Relaxed structures from a DFT study of the etch step (*Ge)2(*SiH)GeH + HCl(g) → (*Ge)2(*SiH)GeCl + H2(g) (HCl replacing H) on Si0.5Ge0.5(100)-(2×1), with one H on each dimer atom

They can include metastable forms and reference structures, such as a clean host or a free molecule. Learned potentials proposed many of the starting structures, and made any amorphous part.

A slab (ClGe28H25Si28), relaxed in r2SCAN+rVV10 with the first 32 atoms held:
82
Lattice="11.0667 0 0 0 11.0667 0 0 0 30" pbc="T T F"
H 3.598 0.842 6.015
H 9.121 0.841 6.005
H 4.704 1.916 6.021
H 10.257 1.954 6.036
H 0.807 3.582 6.037
H 6.372 3.599 6.017
H 1.93 4.685 6.029
H 7.483 4.721 6.046
H 9.133 6.326 6.044
H 3.584 6.371 6
H 4.724 7.489 6.036
H 10.237 7.505 6.044
H 0.831 9.102 6.049
H 6.342 9.119 6.042
H 1.928 10.234 6.017
H 7.467 10.225 6.018
Ge 2.767 0 6.959
Ge 8.3 0 6.959
Si 0 2.767 6.959
Ge 5.533 2.767 6.959
Ge 2.767 5.533 6.959
Si 8.3 5.533 6.959
Si 0 8.3 6.959
Si 5.533 8.3 6.959
Si 1.383 1.383 8.343
Ge 6.917 1.383 8.343
Si 4.15 4.15 8.343
Ge 9.683 4.15 8.343
Si 1.383 6.917 8.343
Si 6.917 6.917 8.343
Ge 4.15 9.683 8.343
Ge 9.683 9.683 8.343
Si 2.724 2.807 9.674
Si 0.049 5.512 9.703
Ge 5.534 5.534 9.721
Ge 2.755 8.278 9.741
Si 8.258 8.302 9.688
Si 5.55 11.046 9.714
Ge 11.065 0.047 9.76
Ge 8.333 2.741 9.787
Ge 4.116 1.382 10.982
Ge 9.664 6.9 10.986
Si 1.367 4.128 11.135
Si 6.935 4.165 11.061
Si 1.396 9.702 11.054
Si 9.715 1.4 11.23
Ge 4.164 6.92 11.222
Ge 6.906 9.665 11.17
Ge 5.533 2.775 12.358
Si 8.279 5.546 12.362
Ge 11.053 8.326 12.358
Si 2.768 11.056 12.356
Si 0.037 2.764 12.582
Ge 2.728 5.493 12.612
Si 5.539 8.305 12.645
Ge 8.344 11.055 12.633
Si 1.459 1.286 13.823
Si 4.079 9.775 13.839
Ge 6.82 1.427 13.922
Ge 4.224 4.074 13.94
Ge 9.639 4.246 13.855
Si 6.993 6.841 13.854
Ge 1.284 6.987 13.922
Si 9.782 9.604 13.911
Si 4.989 0.457 15.113
Ge 3.257 2.18 15.145
Ge 7.765 3.323 15.132
Si 6.054 5.08 15.113
Si 10.53 6.057 15.144
Ge 8.801 7.787 15.133
Ge 2.263 8.874 15.123
Si 0.509 10.59 15.071
H 5.349 0.046 16.501
H 5.705 5.474 16.508
H 10.892 5.654 16.532
H 0.163 11.001 16.463
H 2.832 2.526 16.58
H 8.173 2.957 16.582
H 8.377 8.175 16.554
H 2.661 8.531 16.567
H 8.255 4.385 17.806
Cl 8.31 5.443 18.54

A slab (ClGe28H25Si28), relaxed in r2SCAN+rVV10 with the first 32 atoms held:
82
Lattice="11.0667 0 0 0 11.0667 0 0 0 30" pbc="T T F"
H 3.598 0.842 6.015
H 9.121 0.841 6.005
H 4.704 1.916 6.021
H 10.257 1.954 6.036
H 0.807 3.582 6.037
H 6.372 3.599 6.017
H 1.93 4.685 6.029
H 7.483 4.721 6.046
H 9.133 6.326 6.044
H 3.584 6.371 6
H 4.724 7.489 6.036
H 10.237 7.505 6.044
H 0.831 9.102 6.049
H 6.342 9.119 6.042
H 1.928 10.234 6.017
H 7.467 10.225 6.018
Ge 2.767 0 6.959
Ge 8.3 0 6.959
Si 0 2.767 6.959
Ge 5.533 2.767 6.959
Ge 2.767 5.533 6.959
Si 8.3 5.533 6.959
Si 0 8.3 6.959
Si 5.533 8.3 6.959
Si 1.383 1.383 8.343
Ge 6.917 1.383 8.343
Si 4.15 4.15 8.343
Ge 9.683 4.15 8.343
Si 1.383 6.917 8.343
Si 6.917 6.917 8.343
Ge 4.15 9.683 8.343
Ge 9.683 9.683 8.343
Si 2.725 2.806 9.674
Si 0.05 5.514 9.703
Ge 5.533 5.533 9.721
Ge 2.752 8.279 9.742
Si 8.259 8.304 9.688
Si 5.552 11.046 9.714
Ge 11.063 0.045 9.76
Ge 8.332 2.739 9.787
Ge 4.12 1.384 10.983
Ge 9.667 6.904 10.988
Si 1.367 4.127 11.132
Si 6.934 4.162 11.059
Si 1.392 9.701 11.056
Si 9.712 1.395 11.231
Ge 4.164 6.921 11.22
Ge 6.911 9.668 11.171
Si 2.77 11.056 12.349
Ge 5.536 2.773 12.365
Si 8.28 5.545 12.354
Ge 11.047 8.331 12.37
Si 0.038 2.759 12.575
Ge 2.728 5.494 12.608
Si 5.541 8.309 12.639
Ge 8.344 11.056 12.647
Si 1.459 1.283 13.815
Ge 9.641 4.241 13.842
Si 6.994 6.843 13.842
Si 4.083 9.777 13.831
Ge 6.82 1.428 13.939
Ge 4.22 4.076 13.94
Ge 1.288 6.987 13.922
Si 9.783 9.61 13.936
Si 4.978 0.459 15.116
Ge 3.249 2.182 15.138
Ge 7.765 3.341 15.129
Si 6.052 5.088 15.105
Si 10.531 6.047 15.132
Ge 8.803 7.774 15.13
Ge 2.274 8.872 15.117
Si 0.526 10.59 15.078
H 5.304 0.045 16.509
H 5.721 5.488 16.504
H 10.871 5.64 16.526
H 0.222 11.007 16.475
H 2.819 2.527 16.573
H 8.175 3.025 16.593
H 8.372 8.11 16.564
H 2.677 8.529 16.56
H 8.242 1.282 17.099
Cl 8.312 0.014 17.333

A slab (ClGe28H23Si28), relaxed in r2SCAN+rVV10 with the first 32 atoms held:
80
Lattice="11.0667 0 0 0 11.0667 0 0 0 30" pbc="T T F"
H 3.598 0.842 6.015
H 9.121 0.841 6.005
H 4.704 1.916 6.021
H 10.257 1.954 6.036
H 0.807 3.582 6.037
H 6.372 3.599 6.017
H 1.93 4.685 6.029
H 7.483 4.721 6.046
H 9.133 6.326 6.044
H 3.584 6.371 6
H 4.724 7.489 6.036
H 10.237 7.505 6.044
H 0.831 9.102 6.049
H 6.342 9.119 6.042
H 1.928 10.234 6.017
H 7.467 10.225 6.018
Ge 2.767 0 6.959
Ge 8.3 0 6.959
Si 0 2.767 6.959
Ge 5.533 2.767 6.959
Ge 2.767 5.533 6.959
Si 8.3 5.533 6.959
Si 0 8.3 6.959
Si 5.533 8.3 6.959
Si 1.383 1.383 8.343
Ge 6.917 1.383 8.343
Si 4.15 4.15 8.343
Ge 9.683 4.15 8.343
Si 1.383 6.917 8.343
Si 6.917 6.917 8.343
Ge 4.15 9.683 8.343
Ge 9.683 9.683 8.343
Si 2.726 2.806 9.673
Si 0.05 5.512 9.703
Ge 5.532 5.535 9.722
Ge 2.753 8.278 9.742
Si 8.258 8.302 9.687
Si 5.55 11.047 9.714
Ge 11.065 0.045 9.76
Ge 8.333 2.741 9.787
Ge 4.117 1.383 10.986
Ge 9.665 6.901 10.986
Si 1.37 4.128 11.132
Si 6.934 4.164 11.059
Si 1.395 9.702 11.057
Si 9.715 1.398 11.229
Ge 4.162 6.921 11.224
Ge 6.905 9.663 11.166
Ge 5.534 2.779 12.365
Si 8.276 5.547 12.359
Ge 11.052 8.325 12.363
Si 2.768 11.057 12.358
Si 0.045 2.76 12.575
Ge 2.724 5.493 12.615
Si 5.535 8.311 12.643
Ge 8.345 11.049 12.63
Si 1.459 1.285 13.826
Ge 9.656 4.248 13.841
Si 6.988 6.846 13.847
Si 4.077 9.777 13.842
Ge 6.817 1.41 13.922
Ge 4.217 4.076 13.948
Ge 1.282 6.987 13.928
Si 9.782 9.605 13.916
Si 4.986 0.455 15.122
Ge 7.762 3.332 15.092
Si 6.045 5.094 15.112
Si 10.524 6.054 15.145
Ge 8.797 7.783 15.128
Ge 2.261 8.877 15.126
Si 0.506 10.593 15.078
Ge 3.255 2.179 15.153
H 5.35 0.041 16.507
H 5.74 5.467 16.523
H 10.867 5.648 16.537
H 0.161 11.005 16.47
H 2.826 2.525 16.586
H 8.37 8.156 16.555
H 2.662 8.532 16.568
Cl 8.342 2.844 17.148
